Relaxed structures from a DFT study of these cases:
- the reaction O-H* + HfCl4 → O-HfCl3* + HCl at a full inhibitor layer of ethanol (bound by EtOH + OH* → C2H5O* + H2O; 5.4 per nm²), less one molecule per cell, on amorphous Al2O3 with 7.2 OH per nm²
- HfCl4 adsorbed on a full inhibitor layer of ethanol (bound by EtOH + OH* → C2H5O* + H2O; 5.4 per nm²), less one molecule per cell, on amorphous Al2O3 with 7.2 OH per nm²
- the reaction [C2H5O]* + HfCl4 → Cl* + [C2H5O]HfCl3 at a full inhibitor layer of ethanol (bound by EtOH + OH* → C2H5O* + H2O; 5.4 per nm²), less one molecule per cell, on amorphous Al2O3 with 7.2 OH per nm²
- the reaction O-H* + HfCl4 → O-HfCl3* + HCl at a full inhibitor layer of ethanol (bound by EtOH + OH* → C2H5O* + H2O; 5.4 per nm²) on amorphous Al2O3 with 7.2 OH per nm²
- the reaction [C2H5O]* + HfCl4 → Cl* + [C2H5O]HfCl3 at a full inhibitor layer of ethanol (bound by EtOH + OH* → C2H5O* + H2O; 5.4 per nm²) on amorphous Al2O3 with 7.2 OH per nm²
- HfCl4 adsorbed on a full inhibitor layer of ethanol (bound by EtOH + OH* → C2H5O* + H2O; 5.4 per nm²) on amorphous Al2O3 with 7.2 OH per nm²

They can include metastable forms and reference structures, such as a clean host or a free molecule. Learned potentials proposed many of the starting structures, and made any amorphous part.

A slab (Al36C12Cl4H38HfO61), relaxed in r2SCAN+rVV10 with the first 52 atoms held:
152
Lattice="10.3634 0 0 -0.0736 10.699 0 0 0 30" pbc="T T F"
H 0.559 4.656 6
H 9.607 0.713 6.199
H 5.632 10.403 6.731
O 0.467 5.129 6.829
O 9.748 10.666 6.761
H 9.216 6.821 7.071
O 5.081 10.394 7.52
H 5.85 3.325 7.611
H 1.074 0.032 7.696
O 8.667 6.339 7.703
O 9.895 2.857 7.856
O 7.309 9.059 7.923
O 7.394 1.112 8.008
O 5.21 2.731 8.013
O 2.407 3.369 8.13
Al 9.449 4.684 8.081
Al 1.776 5.05 8.104
O 2.843 6.349 8.106
Al 8.641 10.293 8.097
O 1.708 0.529 8.281
Al 1.059 2.227 8.485
Al 5.694 1.061 8.626
O 7.882 4.029 8.639
O 9.609 8.793 8.656
Al 8.473 2.212 8.85
Al 5.698 9.097 8.78
Al 8.071 7.672 8.858
O 3.776 9.044 9.201
Al 3.864 3.176 9.336
O 0.419 4.942 9.326
O 9.387 0.712 9.424
Al 3.141 7.388 9.432
O 4.031 1.361 9.509
O 6.329 7.542 9.528
Al 2.936 10.63 9.5
O 5.972 10.427 9.972
Al 6.879 4.149 10.114
O 0.801 2.328 10.245
O 5.134 4.168 10.174
Al 10.305 8.272 10.16
O 1.593 7.613 10.329
O 9.011 7.104 10.36
O 7.605 2.534 10.503
O 2.728 4.054 10.619
Al 0.226 0.58 10.739
O 4.096 6.629 10.674
Al 0.954 4.024 10.781
O 1.936 10.629 10.955
O 7.274 5.504 11.122
Al 5.875 6.843 11.183
O 9.971 9.604 11.252
Al 4.009 4.947 11.604
Al 5.873 10.114 11.642
Al 8.892 5.925 11.701
O 10.09 4.58 11.964
Al 7.994 1.817 12.1
Al 2.007 7.287 12.083
O 9.708 1.289 12.2
O 6.378 8.454 12.2
O 4.376 10.537 12.517
O 6.852 0.551 12.595
O 2.486 5.646 12.57
O 5.233 5.965 12.609
O 0.311 7.459 12.688
Al 2.539 10.413 12.699
O 4.467 3.597 12.804
Al 10.105 9.159 12.896
O 2.754 8.543 13.076
O 7.561 3.113 13.171
O 2.281 1.466 13.332
O 8.659 5.962 13.507
O 0.888 10.254 13.539
Al 0.334 1.238 13.737
Al 3.487 2.568 13.815
Al 5.987 3.334 13.817
Al 9.747 4.396 13.856
Al 7.103 8.535 13.886
Al 5.378 0.237 14.03
O 8.85 8.628 13.967
O 0.115 2.886 14.323
Al 2.293 5.406 14.294
Al 5.153 6.168 14.304
O 5.02 1.897 14.501
Al 9.984 7.097 14.458
O 0.611 5.574 14.59
O 3.506 6.627 14.841
O 6.515 7.152 14.767
O 6.601 9.984 14.807
O 2.864 3.842 14.945
O 6.031 4.734 14.915
O 9.391 0.811 14.974
Al 2.859 8.353 14.956
O 3.838 9.949 14.959
Al 7.653 5.652 15.07
O 1.026 8.113 15.258
O 8.649 4.212 15.357
Al 9.182 2.532 15.712
Al 8.022 0.04 15.757
H 0.723 8.842 15.823
H 3.617 10.385 15.8
O 8.87 6.791 15.888
H 1.915 2.344 16.014
O 7.482 1.734 16.163
C 2.238 3.362 16.205
H 1.337 3.948 16.361
H 4.898 5.608 16.843
H 4.917 1.098 16.935
Cl 1.823 0.059 16.987
O 3.139 8.256 16.953
H 4.187 3.108 17.065
H 2.631 6.263 17.119
H 5.434 7.279 17.138
O 8.172 9.735 17.122
H 6.348 3.115 17.171
C 9.35 6.652 17.228
C 6.77 2.119 17.347
O 9.968 2.482 17.258
H 10.01 5.781 17.278
C 3.187 3.411 17.369
C 4.789 6.476 17.492
H 9.931 7.542 17.471
C 3.351 6.96 17.555
C 5.697 1.114 17.699
H 6.127 0.117 17.8
H 3.247 4.395 17.827
H 7.582 5.642 17.932
H 9.494 0.389 18.098
H 2.835 2.709 18.128
H 7.561 7.418 18.108
H 7.487 2.198 18.17
C 8.185 6.527 18.174
C 9.001 10.084 18.226
C 9.925 3.362 18.345
H 0.448 4.022 18.338
H 9.053 4.029 18.282
H 9.85 9.395 18.252
H 5.147 6.191 18.482
H 3.052 7.02 18.614
H 5.228 1.375 18.65
Hf 2.756 9.371 18.735
H 8.532 6.408 19.202
Cl 4.893 8.879 19.579
C 8.275 9.993 19.552
H 7.441 10.696 19.605
H 0.373 1.94 19.748
C 9.895 2.63 19.673
H 7.879 8.992 19.723
H 8.974 2.054 19.788
Cl 1.149 8.125 19.883
Cl 2.75 0.631 20.065
H 8.969 10.229 20.363
H 9.956 3.341 20.501

A slab (Al36C12Cl4H38HfO61), relaxed in r2SCAN+rVV10 with the first 52 atoms held:
152
Lattice="10.3634 0 0 -0.0736 10.699 0 0 0 30" pbc="T T F"
H 0.559 4.656 6
H 9.607 0.713 6.199
H 5.632 10.403 6.731
O 0.467 5.129 6.829
O 9.748 10.666 6.761
H 9.216 6.821 7.071
O 5.081 10.394 7.52
H 5.85 3.325 7.611
H 1.074 0.032 7.696
O 8.667 6.339 7.703
O 9.895 2.857 7.856
O 7.309 9.059 7.923
O 7.394 1.112 8.008
O 5.21 2.731 8.013
O 2.407 3.369 8.13
Al 9.449 4.684 8.081
Al 1.776 5.05 8.104
O 2.843 6.349 8.106
Al 8.641 10.293 8.097
O 1.708 0.529 8.281
Al 1.059 2.227 8.485
Al 5.694 1.061 8.626
O 7.882 4.029 8.639
O 9.609 8.793 8.656
Al 8.473 2.212 8.85
Al 5.698 9.097 8.78
Al 8.071 7.672 8.858
O 3.776 9.044 9.201
Al 3.864 3.176 9.336
O 0.419 4.942 9.326
O 9.387 0.712 9.424
Al 3.141 7.388 9.432
O 4.031 1.361 9.509
O 6.329 7.542 9.528
Al 2.936 10.63 9.5
O 5.972 10.427 9.972
Al 6.879 4.149 10.114
O 0.801 2.328 10.245
O 5.134 4.168 10.174
Al 10.305 8.272 10.16
O 1.593 7.613 10.329
O 9.011 7.104 10.36
O 7.605 2.534 10.503
O 2.728 4.054 10.619
Al 0.226 0.58 10.739
O 4.096 6.629 10.674
Al 0.954 4.024 10.781
O 1.936 10.629 10.955
O 7.274 5.504 11.122
Al 5.875 6.843 11.183
O 9.971 9.604 11.252
Al 4.009 4.947 11.604
Al 5.868 10.115 11.641
Al 8.894 5.92 11.698
O 10.096 4.576 11.967
Al 7.991 1.819 12.103
Al 2.008 7.3 12.086
O 9.714 1.303 12.205
O 6.379 8.456 12.19
O 4.377 10.538 12.528
O 6.857 0.542 12.598
O 2.493 5.662 12.57
O 5.23 5.961 12.61
O 0.311 7.466 12.683
Al 2.541 10.417 12.697
O 4.447 3.597 12.822
Al 10.111 9.165 12.896
O 2.75 8.55 13.093
O 7.531 3.116 13.157
O 2.29 1.464 13.333
O 8.666 5.963 13.497
O 0.891 10.262 13.537
Al 0.352 1.252 13.742
Al 3.481 2.563 13.849
Al 5.972 3.339 13.826
Al 9.777 4.397 13.86
Al 7.11 8.542 13.868
Al 5.392 0.234 14.037
O 8.855 8.633 13.965
Al 2.298 5.427 14.289
Al 5.148 6.172 14.304
O 0.167 2.899 14.355
Al 9.969 7.104 14.449
O 5.023 1.892 14.517
O 0.616 5.596 14.582
O 6.533 7.144 14.722
O 6.624 9.983 14.81
O 2.86 3.865 14.947
O 6.017 4.741 14.934
O 3.505 6.641 14.875
O 9.408 0.828 14.96
Al 7.654 5.637 15.05
Al 2.841 8.369 14.986
O 3.896 9.907 14.986
O 8.651 4.195 15.319
O 0.998 8.14 15.257
Al 8.056 0.035 15.743
Al 9.207 2.539 15.735
H 0.664 8.902 15.755
O 8.862 6.761 15.887
H 3.754 10.294 15.867
O 7.516 1.715 16.174
H 1.699 2.839 16.341
C 2.375 3.689 16.333
H 1.773 4.571 16.574
H 5.489 7.561 16.599
Cl 1.92 0.279 16.912
H 4.06 2.597 17.045
O 3.03 8.348 17.02
H 5.081 0.847 17.061
H 6.253 3.063 17.058
H 10.304 5.916 17.1
O 8.289 9.673 17.056
H 4.243 4.349 17.17
H 3.163 6.292 17.181
C 9.429 6.57 17.187
C 6.786 2.146 17.328
O 9.863 2.488 17.318
C 3.537 3.523 17.263
C 5.127 7.159 17.542
H 9.759 7.544 17.541
C 3.622 7.173 17.63
H 5.493 6.134 17.651
C 5.841 1.077 17.813
H 8.086 5.001 17.803
H 6.378 0.156 18.041
H 7.509 2.388 18.111
C 8.418 5.989 18.14
H 10.042 9.505 18.115
H 9.347 0.376 18.239
H 0.263 4.183 18.221
H 7.566 6.66 18.228
C 9.052 10.002 18.197
H 3.177 3.476 18.292
H 5.574 7.763 18.33
C 0.082 3.113 18.416
H 1.059 2.652 18.616
H 5.325 1.4 18.718
H 3.331 7.136 18.688
Hf 2.304 9.415 18.745
H 8.861 5.869 19.13
H 8.199 8.457 19.437
C 8.393 9.53 19.474
H 8.653 3.508 19.58
H 7.442 10.042 19.636
C 9.607 2.986 19.677
Cl 1.06 7.637 19.672
Cl 4.367 9.503 19.827
H 9.41 1.937 19.902
Cl 1.456 0.349 20.185
H 9.042 9.732 20.328
H 10.143 3.415 20.528

A slab (Al36C12H38O61), relaxed in r2SCAN+rVV10 with the first 52 atoms held:
147
Lattice="10.3634 0 0 -0.0736 10.699 0 0 0 27.5" pbc="T T F"
H 0.559 4.656 6
H 9.607 0.713 6.199
H 5.632 10.403 6.731
O 0.467 5.129 6.829
O 9.748 10.666 6.761
H 9.216 6.821 7.071
O 5.081 10.394 7.52
H 5.85 3.325 7.611
H 1.074 0.032 7.696
O 8.667 6.339 7.703
O 9.895 2.857 7.856
O 7.309 9.059 7.923
O 7.394 1.112 8.008
O 5.21 2.731 8.013
O 2.407 3.369 8.13
Al 9.449 4.684 8.081
Al 1.776 5.05 8.104
O 2.843 6.349 8.106
Al 8.641 10.293 8.097
O 1.708 0.529 8.281
Al 1.059 2.227 8.485
Al 5.694 1.061 8.626
O 7.882 4.029 8.639
O 9.609 8.793 8.656
Al 8.473 2.212 8.85
Al 5.698 9.097 8.78
Al 8.071 7.672 8.858
O 3.776 9.044 9.201
Al 3.864 3.176 9.336
O 0.419 4.942 9.326
O 9.387 0.712 9.424
Al 3.141 7.388 9.432
O 4.031 1.361 9.509
O 6.329 7.542 9.528
Al 2.936 10.63 9.5
O 5.972 10.427 9.972
Al 6.879 4.149 10.114
O 0.801 2.328 10.245
O 5.134 4.168 10.174
Al 10.305 8.272 10.16
O 1.593 7.613 10.329
O 9.011 7.104 10.36
O 7.605 2.534 10.503
O 2.728 4.054 10.619
Al 0.226 0.58 10.739
O 4.096 6.629 10.674
Al 0.954 4.024 10.781
O 1.936 10.629 10.955
O 7.274 5.504 11.122
Al 5.875 6.843 11.183
O 9.971 9.604 11.252
Al 4.009 4.947 11.604
Al 5.877 10.111 11.637
Al 8.894 5.924 11.7
O 10.088 4.573 11.964
Al 7.997 1.814 12.095
Al 2.004 7.278 12.084
O 9.713 1.302 12.2
O 6.37 8.455 12.212
O 4.381 10.562 12.482
O 6.865 0.539 12.6
O 2.491 5.644 12.594
O 5.237 5.963 12.613
O 0.309 7.454 12.693
Al 2.548 10.424 12.694
O 4.478 3.579 12.755
Al 10.107 9.157 12.908
O 7.561 3.122 13.147
O 2.752 8.55 13.055
O 2.282 1.482 13.305
O 8.654 5.956 13.503
O 0.894 10.263 13.535
Al 0.349 1.246 13.731
Al 3.503 2.567 13.782
Al 5.984 3.366 13.772
Al 9.755 4.375 13.85
Al 7.093 8.542 13.9
Al 5.384 0.262 14.005
O 8.839 8.613 13.968
Al 2.292 5.42 14.332
Al 5.139 6.184 14.309
O 0.155 2.885 14.354
O 5.053 1.927 14.484
Al 9.976 7.074 14.459
O 0.598 5.538 14.592
O 6.512 7.156 14.786
O 6.599 10.004 14.832
O 2.923 3.844 14.93
O 6.014 4.74 14.906
O 3.516 6.63 14.867
Al 2.838 8.383 14.921
O 3.836 10.061 14.859
O 9.384 0.827 14.957
Al 7.639 5.635 15.042
O 1.003 8.075 15.199
O 8.618 4.177 15.321
Al 9.223 2.537 15.717
Al 8.043 0.037 15.756
H 3.704 10.272 15.796
O 8.873 6.725 15.913
H 0.917 8.277 16.142
O 7.569 1.718 16.283
C 2.72 3.433 16.33
H 3.295 2.509 16.462
H 1.661 3.219 16.477
H 6.013 2.995 16.692
O 2.942 8.584 16.7
H 4.984 8.851 17.009
H 5.178 0.68 17.059
H 4.27 4.737 17.083
O 8.345 9.696 17.071
C 6.631 2.261 17.215
O 10.146 2.611 17.194
H 2.635 5.419 17.191
H 9.84 5.413 17.19
C 9.269 6.348 17.234
C 3.221 4.499 17.271
H 4.336 7.298 17.523
C 4.1 8.374 17.47
H 10.275 9.118 17.528
H 9.908 7.134 17.645
H 10.051 0.134 17.686
H 7.406 5.364 17.71
C 5.768 1.184 17.829
C 9.513 9.85 17.843
H 7.185 2.791 17.995
C 8.025 6.193 18.082
H 7.44 7.114 18.056
H 6.369 0.428 18.337
H 3.126 4.137 18.297
H 5.072 1.621 18.549
C 9.766 2.591 18.536
H 9.028 1.796 18.731
H 9.28 3.54 18.821
H 3.668 9.981 18.841
C 3.914 8.918 18.873
H 8.28 5.957 19.118
H 1.115 1.439 19.155
H 1.315 3.19 19.329
C 9.223 9.635 19.315
C 0.607 2.366 19.433
H 3.095 8.399 19.377
H 8.8 8.642 19.481
H 4.825 8.793 19.463
H 8.502 10.371 19.677
H 10.137 9.728 19.907
H 0.309 2.298 20.482

A slab (Al36C12H38O61), relaxed in r2SCAN+rVV10 with the first 52 atoms held:
147
Lattice="10.3634 0 0 -0.0736 10.699 0 0 0 27.5" pbc="T T F"
H 0.559 4.656 6
H 9.607 0.713 6.199
H 5.632 10.403 6.731
O 0.467 5.129 6.829
O 9.748 10.666 6.761
H 9.216 6.821 7.071
O 5.081 10.394 7.52
H 5.85 3.325 7.611
H 1.074 0.032 7.696
O 8.667 6.339 7.703
O 9.895 2.857 7.856
O 7.309 9.059 7.923
O 7.394 1.112 8.008
O 5.21 2.731 8.013
O 2.407 3.369 8.13
Al 9.449 4.684 8.081
Al 1.776 5.05 8.104
O 2.843 6.349 8.106
Al 8.641 10.293 8.097
O 1.708 0.529 8.281
Al 1.059 2.227 8.485
Al 5.694 1.061 8.626
O 7.882 4.029 8.639
O 9.609 8.793 8.656
Al 8.473 2.212 8.85
Al 5.698 9.097 8.78
Al 8.071 7.672 8.858
O 3.776 9.044 9.201
Al 3.864 3.176 9.336
O 0.419 4.942 9.326
O 9.387 0.712 9.424
Al 3.141 7.388 9.432
O 4.031 1.361 9.509
O 6.329 7.542 9.528
Al 2.936 10.63 9.5
O 5.972 10.427 9.972
Al 6.879 4.149 10.114
O 0.801 2.328 10.245
O 5.134 4.168 10.174
Al 10.305 8.272 10.16
O 1.593 7.613 10.329
O 9.011 7.104 10.36
O 7.605 2.534 10.503
O 2.728 4.054 10.619
Al 0.226 0.58 10.739
O 4.096 6.629 10.674
Al 0.954 4.024 10.781
O 1.936 10.629 10.955
O 7.274 5.504 11.122
Al 5.875 6.843 11.183
O 9.971 9.604 11.252
Al 4.009 4.947 11.604
Al 5.878 10.116 11.64
Al 8.896 5.926 11.701
O 10.085 4.572 11.963
Al 8.001 1.817 12.097
Al 2.001 7.276 12.082
O 9.717 1.301 12.196
O 6.37 8.454 12.204
O 4.38 10.561 12.49
O 6.866 0.547 12.596
O 2.49 5.644 12.589
O 5.227 5.972 12.621
O 0.298 7.438 12.676
Al 2.55 10.417 12.685
O 4.497 3.582 12.758
Al 10.112 9.149 12.904
O 2.747 8.544 13.062
O 7.582 3.12 13.171
O 2.285 1.474 13.294
O 8.643 5.94 13.509
O 0.899 10.257 13.531
Al 0.36 1.247 13.718
Al 3.516 2.553 13.76
Al 5.996 3.349 13.795
Al 9.735 4.369 13.851
Al 7.087 8.523 13.892
Al 5.385 0.242 14.024
O 8.836 8.609 13.954
O 0.144 2.884 14.34
Al 2.28 5.409 14.32
Al 5.124 6.173 14.322
O 5.051 1.916 14.48
Al 9.96 7.068 14.451
O 0.589 5.54 14.592
O 6.497 7.147 14.787
O 6.625 9.99 14.817
O 2.888 3.819 14.892
O 6.011 4.731 14.921
O 3.488 6.616 14.896
Al 2.84 8.391 14.932
O 3.894 10.023 14.884
O 9.417 0.814 14.951
Al 7.63 5.626 15.059
O 0.976 8.078 15.193
O 8.632 4.177 15.363
Al 8.081 -0.001 15.729
Al 9.22 2.514 15.716
O 8.844 6.753 15.89
H 3.907 10.094 15.858
H 0.739 8.605 15.967
H 2.573 2.244 16.205
C 2.515 3.338 16.228
O 7.557 1.669 16.254
H 1.47 3.586 16.391
O 3.015 8.719 16.681
H 4.951 1.252 16.946
H 4.479 3.687 17.038
O 8.389 9.662 17.046
O 10.079 2.45 17.233
C 9.227 6.524 17.242
C 3.438 3.921 17.264
H 3.333 5.006 17.312
H 9.89 5.656 17.283
H 6.601 3.054 17.418
H 2.268 6.948 17.45
C 6.9 2.001 17.478
H 4.782 6.893 17.534
H 9.771 7.398 17.603
C 5.7 1.113 17.728
H 7.432 5.423 17.726
H 5.998 0.061 17.759
C 2.852 7.835 17.752
H -0.06 9.332 17.765
H 9.827 0.295 17.884
H 7.333 7.184 17.998
C 9.414 9.955 17.973
C 7.982 6.309 18.072
H 3.186 3.511 18.244
H 7.62 1.905 18.3
H 0.525 4.046 18.258
C 4.198 7.401 18.307
C 10.12 3.258 18.366
H 9.167 3.79 18.521
H 2.271 8.326 18.547
H 4.768 8.275 18.63
H 5.24 1.361 18.687
H 8.229 6.135 19.121
H 4.084 6.725 19.158
C 8.947 9.68 19.388
H 1.008 1.889 19.463
H 8.641 8.639 19.502
C 0.08 2.447 19.609
H 8.086 10.309 19.629
H 9.652 1.727 19.822
H 9.74 9.891 20.11
H 0.198 3.098 20.479

A slab (Al36C12H38O61), relaxed in r2SCAN+rVV10 with the first 52 atoms held:
147
Lattice="10.3634 0 0 -0.0736 10.699 0 0 0 27.5" pbc="T T F"
H 0.559 4.656 6
H 9.607 0.713 6.199
H 5.632 10.403 6.731
O 0.467 5.129 6.829
O 9.748 10.666 6.761
H 9.216 6.821 7.071
O 5.081 10.394 7.52
H 5.85 3.325 7.611
H 1.074 0.032 7.696
O 8.667 6.339 7.703
O 9.895 2.857 7.856
O 7.309 9.059 7.923
O 7.394 1.112 8.008
O 5.21 2.731 8.013
O 2.407 3.369 8.13
Al 9.449 4.684 8.081
Al 1.776 5.05 8.104
O 2.843 6.349 8.106
Al 8.641 10.293 8.097
O 1.708 0.529 8.281
Al 1.059 2.227 8.485
Al 5.694 1.061 8.626
O 7.882 4.029 8.639
O 9.609 8.793 8.656
Al 8.473 2.212 8.85
Al 5.698 9.097 8.78
Al 8.071 7.672 8.858
O 3.776 9.044 9.201
Al 3.864 3.176 9.336
O 0.419 4.942 9.326
O 9.387 0.712 9.424
Al 3.141 7.388 9.432
O 4.031 1.361 9.509
O 6.329 7.542 9.528
Al 2.936 10.63 9.5
O 5.972 10.427 9.972
Al 6.879 4.149 10.114
O 0.801 2.328 10.245
O 5.134 4.168 10.174
Al 10.305 8.272 10.16
O 1.593 7.613 10.329
O 9.011 7.104 10.36
O 7.605 2.534 10.503
O 2.728 4.054 10.619
Al 0.226 0.58 10.739
O 4.096 6.629 10.674
Al 0.954 4.024 10.781
O 1.936 10.629 10.955
O 7.274 5.504 11.122
Al 5.875 6.843 11.183
O 9.971 9.604 11.252
Al 4.009 4.947 11.604
Al 5.878 10.114 11.639
Al 8.897 5.926 11.7
O 10.086 4.572 11.962
Al 8.002 1.816 12.097
Al 2.003 7.273 12.082
O 9.716 1.296 12.202
O 6.37 8.456 12.209
O 4.38 10.564 12.481
O 6.866 0.545 12.599
O 2.493 5.641 12.596
O 5.228 5.972 12.621
O 0.299 7.436 12.673
Al 2.551 10.418 12.684
O 4.497 3.58 12.751
Al 10.115 9.147 12.903
O 2.749 8.545 13.056
O 7.585 3.124 13.165
O 2.284 1.475 13.298
O 8.644 5.941 13.506
O 0.901 10.255 13.534
Al 0.358 1.242 13.728
Al 3.518 2.553 13.757
Al 5.998 3.356 13.785
Al 9.735 4.368 13.85
Al 7.091 8.531 13.898
Al 5.392 0.246 14.014
O 8.839 8.607 13.953
O 0.141 2.882 14.341
Al 2.282 5.407 14.33
Al 5.125 6.179 14.321
Al 9.962 7.065 14.446
O 5.058 1.918 14.473
O 0.59 5.537 14.594
O 6.498 7.151 14.788
O 6.625 9.996 14.829
O 2.905 3.819 14.9
O 6.012 4.734 14.916
O 3.49 6.622 14.9
Al 2.839 8.396 14.926
O 3.897 10.029 14.87
O 9.425 0.811 14.977
Al 7.632 5.632 15.055
O 0.981 8.071 15.186
O 8.631 4.183 15.363
Al 9.221 2.521 15.721
Al 8.072 0.013 15.751
H 3.894 10.101 15.845
O 8.848 6.757 15.889
H 0.745 8.603 15.957
O 7.553 1.695 16.227
C 2.596 3.31 16.244
H 2.886 2.252 16.254
H 1.518 3.347 16.38
O 3.006 8.754 16.671
H 5.63 2.047 16.851
H 4.431 4.065 17.092
O 8.395 9.676 17.067
C 6.651 2.193 17.217
O 10.099 2.461 17.225
H 9.884 5.607 17.243
C 9.253 6.499 17.229
H 6.815 3.273 17.291
C 3.357 4.087 17.285
H 3.034 5.129 17.309
H 4.737 6.893 17.511
H 2.219 7.034 17.507
H 0.033 9.371 17.528
H 9.841 7.349 17.584
H 7.43 5.462 17.74
H 9.884 0.292 17.844
C 2.847 7.903 17.769
C 9.515 9.936 17.889
H 7.406 7.218 18.047
C 8.023 6.319 18.088
H 0.49 4.103 18.217
H 3.163 3.656 18.27
C 4.194 7.432 18.292
C 10.176 3.244 18.373
H 6.655 0.452 18.49
C 6.838 1.526 18.561
H 9.197 3.68 18.636
H 4.801 8.291 18.585
H 2.311 8.435 18.568
H 7.854 1.674 18.927
H 8.292 6.114 19.127
H 4.082 6.772 19.157
H 1.296 1.981 19.293
H 6.139 1.951 19.285
C 9.253 9.536 19.328
H 9 8.478 19.405
C 0.337 2.438 19.55
H 8.421 10.109 19.74
H 10.012 1.634 19.817
H 10.138 9.724 19.941
H 0.478 3.077 20.426

A slab (Al36C12Cl4H38HfO61), relaxed in r2SCAN+rVV10 with the first 52 atoms held:
152
Lattice="10.3634 0 0 -0.0736 10.699 0 0 0 30" pbc="T T F"
H 0.559 4.656 6
H 9.607 0.713 6.199
H 5.632 10.403 6.731
O 0.467 5.129 6.829
O 9.748 10.666 6.761
H 9.216 6.821 7.071
O 5.081 10.394 7.52
H 5.85 3.325 7.611
H 1.074 0.032 7.696
O 8.667 6.339 7.703
O 9.895 2.857 7.856
O 7.309 9.059 7.923
O 7.394 1.112 8.008
O 5.21 2.731 8.013
O 2.407 3.369 8.13
Al 9.449 4.684 8.081
Al 1.776 5.05 8.104
O 2.843 6.349 8.106
Al 8.641 10.293 8.097
O 1.708 0.529 8.281
Al 1.059 2.227 8.485
Al 5.694 1.061 8.626
O 7.882 4.029 8.639
O 9.609 8.793 8.656
Al 8.473 2.212 8.85
Al 5.698 9.097 8.78
Al 8.071 7.672 8.858
O 3.776 9.044 9.201
Al 3.864 3.176 9.336
O 0.419 4.942 9.326
O 9.387 0.712 9.424
Al 3.141 7.388 9.432
O 4.031 1.361 9.509
O 6.329 7.542 9.528
Al 2.936 10.63 9.5
O 5.972 10.427 9.972
Al 6.879 4.149 10.114
O 0.801 2.328 10.245
O 5.134 4.168 10.174
Al 10.305 8.272 10.16
O 1.593 7.613 10.329
O 9.011 7.104 10.36
O 7.605 2.534 10.503
O 2.728 4.054 10.619
Al 0.226 0.58 10.739
O 4.096 6.629 10.674
Al 0.954 4.024 10.781
O 1.936 10.629 10.955
O 7.274 5.504 11.122
Al 5.875 6.843 11.183
O 9.971 9.604 11.252
Al 4.009 4.947 11.604
Al 8.893 5.928 11.695
Al 5.91 10.13 11.693
O 10.086 4.569 11.959
Al 8.042 1.784 12.062
Al 1.973 7.275 12.079
O 9.781 1.356 12.178
O 6.328 8.425 12.229
O 7.15 0.377 12.477
O 2.465 5.637 12.547
O 5.217 5.935 12.602
O 0.268 7.434 12.659
Al 2.522 10.364 12.694
O 4.412 10.497 12.694
O 4.482 3.529 12.768
Al 10.043 9.132 12.889
O 2.712 8.531 13.103
O 7.586 3.064 13.151
O 8.64 5.935 13.492
O 0.828 10.251 13.501
O 2.371 1.319 13.57
Al 0.27 1.23 13.738
Al 3.555 2.527 13.84
Al 6.014 3.275 13.786
Al 9.745 4.358 13.828
Al 7.061 8.577 13.915
O 8.81 8.589 13.971
O 0.21 2.889 14.335
Al 2.266 5.368 14.258
Al 5.134 6.145 14.294
Al 5.116 0.063 14.384
Al 9.927 7.06 14.446
O 5.07 1.84 14.511
O 0.593 5.557 14.575
O 3.476 6.564 14.841
O 6.472 7.154 14.771
O 2.916 3.839 14.891
O 6.029 4.701 14.869
O 6.593 10.047 14.894
O 9.344 0.873 14.972
Al 7.623 5.615 15.022
Al 2.797 8.258 14.969
O 0.932 8.106 15.189
H 2.095 0.656 15.298
O 8.658 4.181 15.313
O 3.879 9.706 15.337
H 0.602 8.833 15.734
Al 9.313 2.579 15.774
Al 8.01 0.134 15.858
O 8.814 6.734 15.878
C 2.652 3.713 16.334
Cl 1.583 0.322 16.475
O 7.714 1.818 16.485
H 1.695 4.202 16.518
H 2.504 2.661 16.553
H 4.729 3.834 16.806
O 2.845 8.077 16.909
H 3.88 5.367 16.966
C 3.795 4.293 17.115
H 1.847 6.292 17.052
O 8.355 9.698 17.074
O 10.255 2.648 17.229
C 9.088 6.414 17.238
H 9.761 5.555 17.274
Cl 4.588 1.302 17.465
H 6.329 2.929 17.52
H 7.246 5.294 17.465
Hf 3.757 9.781 17.52
C 7.335 2.544 17.666
H 7.997 3.408 17.728
C 2.077 7.144 17.696
H 9.57 7.272 17.701
H 10.244 9.248 17.75
C 7.78 6.129 17.938
H 7.146 7.011 17.904
H 1.132 7.628 17.946
H 9.778 0.168 18.138
C 9.356 9.828 18.053
H 3.644 4.093 18.176
H 0.674 4.292 18.2
C 0.143 3.344 18.403
Cl 5.61 8.837 18.545
H 3.802 6.408 18.79
H 6.881 0.812 18.867
C 7.44 1.744 18.937
H 1.944 2.26 18.926
H 9.572 3.642 18.91
H 7.938 5.842 18.98
C 2.77 6.702 18.968
H 8.481 1.515 19.164
C 0.986 2.535 19.371
H 2.232 5.84 19.371
H 8.578 8.297 19.371
C 8.923 9.33 19.419
Cl 2.345 10.025 19.413
H 0.481 1.61 19.652
H 2.763 7.488 19.719
H 7.027 2.325 19.766
H 8.107 9.929 19.821
H 9.768 9.383 20.109
H 1.181 3.109 20.281
